Relaxed structures: P-3m1 Sc2C(0001) on P63/mmc Zn(0001)

7 cells of Sc2C(0001) on 12 of Zn(0001), with [1-540] along [1-100]; the film is strained by +3.6% and +3.6% in the plane and −0.8% along its normal. The learned potential PET-MAD placed the film on the substrate, for up to three pairs of terminations. DFT then relaxed up to 6 Å on each side of the interface, with the rest of the substrate held and the rest of the film rigid, and the same atoms of each slab alone.

The interface (21 C, 42 Sc and 60 Zn atoms), relaxed in r2SCAN+rVV10:
123
Lattice="0 9.1028 0 -7.8833 -4.5514 0 0 0 38.4" pbc="T T F"
Zn -6.577 -3.793 6.71
Zn -5.263 -1.517 6.71
Zn -2.636 -1.517 6.71
Zn -6.577 0.759 6.71
Zn -3.949 0.759 6.71
Zn -1.322 0.759 6.71
Zn -5.263 3.034 6.71
Zn -2.636 3.034 6.71
Zn -0.008 3.034 6.71
Zn -3.949 5.31 6.71
Zn -1.322 5.31 6.71
Zn -0.008 7.586 6.71
Zn -5.26 -3.035 9.088
Zn -6.574 -0.759 9.088
Zn -3.947 -0.759 9.088
Zn -1.319 -0.759 9.088
Zn -5.26 1.516 9.088
Zn -2.633 1.516 9.088
Zn -0.005 1.516 9.088
Zn -6.574 3.792 9.088
Zn -3.947 3.792 9.088
Zn -1.319 3.792 9.088
Zn -2.633 6.068 9.088
Zn -0.005 6.068 9.088
Zn -6.569 -3.793 11.384
Zn -5.255 -1.517 11.384
Zn -2.628 -1.517 11.384
Zn -6.569 0.759 11.384
Zn -3.942 0.759 11.384
Zn -1.314 0.759 11.384
Zn -5.255 3.034 11.384
Zn -2.628 3.034 11.384
Zn 0 3.034 11.384
Zn -3.942 5.31 11.384
Zn -1.314 5.31 11.384
Zn 0 7.586 11.384
Zn -3.935 -0.734 13.539
Zn -6.612 -0.757 13.572
Zn -1.302 -0.738 13.632
Zn -5.278 1.546 13.602
Zn -5.26 6.03 13.565
Zn -2.615 6.072 13.647
Zn -0.015 1.51 13.658
Zn -2.623 1.553 13.668
Zn -6.585 3.79 13.656
Zn -3.938 3.788 13.715
Zn -0.025 6.087 13.675
Zn -1.331 3.797 13.764
Zn -5.213 -1.54 15.635
Zn -2.644 -1.418 15.828
Zn -6.587 0.657 15.836
Zn -4.02 0.754 15.79
Zn -6.436 5.277 15.935
Zn -3.846 5.393 15.92
Zn -7.789 -1.622 15.986
Zn -1.347 0.8 16.013
Zn -5.279 2.982 16.001
Zn -1.26 5.315 16.105
Zn -0.013 7.608 16.088
Zn -2.668 3.045 16.237
Sc -5.471 -1.567 18.421
Sc -7.727 -4.156 18.502
Sc -3.193 1.082 18.471
Sc -6.616 1.703 18.487
Sc -0.975 3.641 18.516
Sc -4.3 4.281 18.491
Sc -2.057 6.889 18.489
C -3.59 -0.901 19.6
C -6.955 -0.262 19.628
C -4.735 2.345 19.647
C -5.832 5.601 19.609
C -1.327 1.68 19.68
C -2.456 4.966 19.694
C -0.21 7.556 19.652
Sc -7.326 -2.204 20.845
Sc -5.085 0.39 20.823
Sc -6.208 3.657 20.848
Sc -3.968 6.267 20.832
Sc -1.734 -0.256 20.858
Sc -2.843 2.997 20.861
Sc -0.571 5.59 20.869
Sc -7.637 -4.128 24.026
Sc -5.385 -1.527 24.026
Sc -3.132 1.074 24.026
Sc -6.511 1.724 24.026
Sc -0.88 3.675 24.026
Sc -4.259 4.325 24.026
Sc -2.006 6.926 24.026
C -3.507 -0.877 25.233
C -6.885 -0.227 25.233
C -1.254 1.723 25.233
C -4.633 2.374 25.233
C -2.38 4.974 25.233
C -5.759 5.625 25.233
C -0.128 7.575 25.233
Sc -7.261 -2.178 26.442
Sc -1.63 -0.227 26.442
Sc -5.009 0.423 26.442
Sc -2.756 3.024 26.442
Sc -6.135 3.674 26.442
Sc -0.504 5.624 26.442
Sc -3.883 6.275 26.442
Sc -7.63 -4.133 29.458
Sc -5.378 -1.532 29.458
Sc -3.125 1.069 29.458
Sc -6.504 1.719 29.458
Sc -0.873 3.669 29.458
Sc -4.252 4.32 29.458
Sc -1.999 6.92 29.458
C -3.504 -0.883 30.707
C -6.882 -0.233 30.707
C -1.251 1.718 30.707
C -4.63 2.368 30.707
C -2.377 4.969 30.707
C -5.756 5.619 30.707
C -0.125 7.569 30.707
Sc -7.257 -2.185 31.816
Sc -1.626 -0.235 31.816
Sc -5.004 0.416 31.816
Sc -2.752 3.016 31.816
Sc -6.13 3.667 31.816
Sc -0.5 5.617 31.816
Sc -3.878 6.267 31.816

The strained slab of P-3m1 Sc2C(0001) alone (21 C and 42 Sc atoms), relaxed in r2SCAN+rVV10:
63
Lattice="0 9.1028 0 -7.8833 -4.5514 0 0 0 26.88" pbc="T T F"
Sc -7.723 -4.149 6.805
Sc -5.471 -1.548 6.805
Sc -3.218 1.053 6.805
Sc -6.597 1.703 6.805
Sc -0.966 3.654 6.805
Sc -4.345 4.304 6.805
Sc -2.092 6.905 6.805
C -3.592 -0.893 7.815
C -6.971 -0.243 7.815
C -1.34 1.708 7.815
C -4.718 2.358 7.815
C -2.466 4.959 7.815
C -5.845 5.609 7.815
C -0.214 7.56 7.815
Sc -7.343 -2.197 9.147
Sc -1.712 -0.247 9.147
Sc -5.09 0.404 9.147
Sc -2.838 3.005 9.147
Sc -6.217 3.655 9.147
Sc -0.586 5.605 9.147
Sc -3.964 6.255 9.147
Sc -7.701 -4.112 12.238
Sc -5.449 -1.512 12.238
Sc -3.197 1.089 12.238
Sc -6.575 1.739 12.238
Sc -0.944 3.69 12.238
Sc -4.323 4.34 12.238
Sc -2.071 6.941 12.238
C -3.571 -0.862 13.445
C -6.95 -0.212 13.445
C -1.319 1.739 13.445
C -4.697 2.389 13.445
C -2.445 4.989 13.445
C -5.823 5.64 13.445
C -0.193 7.59 13.445
Sc -7.326 -2.163 14.654
Sc -1.695 -0.212 14.654
Sc -5.073 0.438 14.654
Sc -2.821 3.039 14.654
Sc -6.199 3.689 14.654
Sc -0.569 5.639 14.654
Sc -3.947 6.29 14.654
Sc -7.695 -4.118 17.67
Sc -5.442 -1.517 17.67
Sc -3.19 1.084 17.67
Sc -6.568 1.734 17.67
Sc -0.938 3.684 17.67
Sc -4.316 4.335 17.67
Sc -2.064 6.936 17.67
C -3.568 -0.868 18.919
C -6.947 -0.218 18.919
C -1.316 1.733 18.919
C -4.694 2.383 18.919
C -2.442 4.984 18.919
C -5.82 5.634 18.919
C -0.19 7.585 18.919
Sc -7.321 -2.17 20.028
Sc -1.69 -0.22 20.028
Sc -5.069 0.431 20.028
Sc -2.816 3.031 20.028
Sc -6.195 3.682 20.028
Sc -0.564 5.632 20.028
Sc -3.942 6.282 20.028
